Relaxed crystal structures

Ba2BiCl (R-3m), relaxed in r2SCAN+rVV10:
{"group": "R-3m", "cell": {"a": 5.044, "c": 21.527}, "sites": [["Ba", "6c", 0, 0, 0.248], ["Bi", "3a", 0, 0, 0], ["Cl", "3b", 0, 0, 0.5]]}

Ca2BiCl (R-3m), relaxed in r2SCAN+rVV10:
{"group": "R-3m", "cell": {"a": 4.567, "c": 20.074}, "sites": [["Ca", "6c", 0, 0, 0.2529], ["Bi", "3a", 0, 0, 0], ["Cl", "3b", 0, 0, 0.5]]}
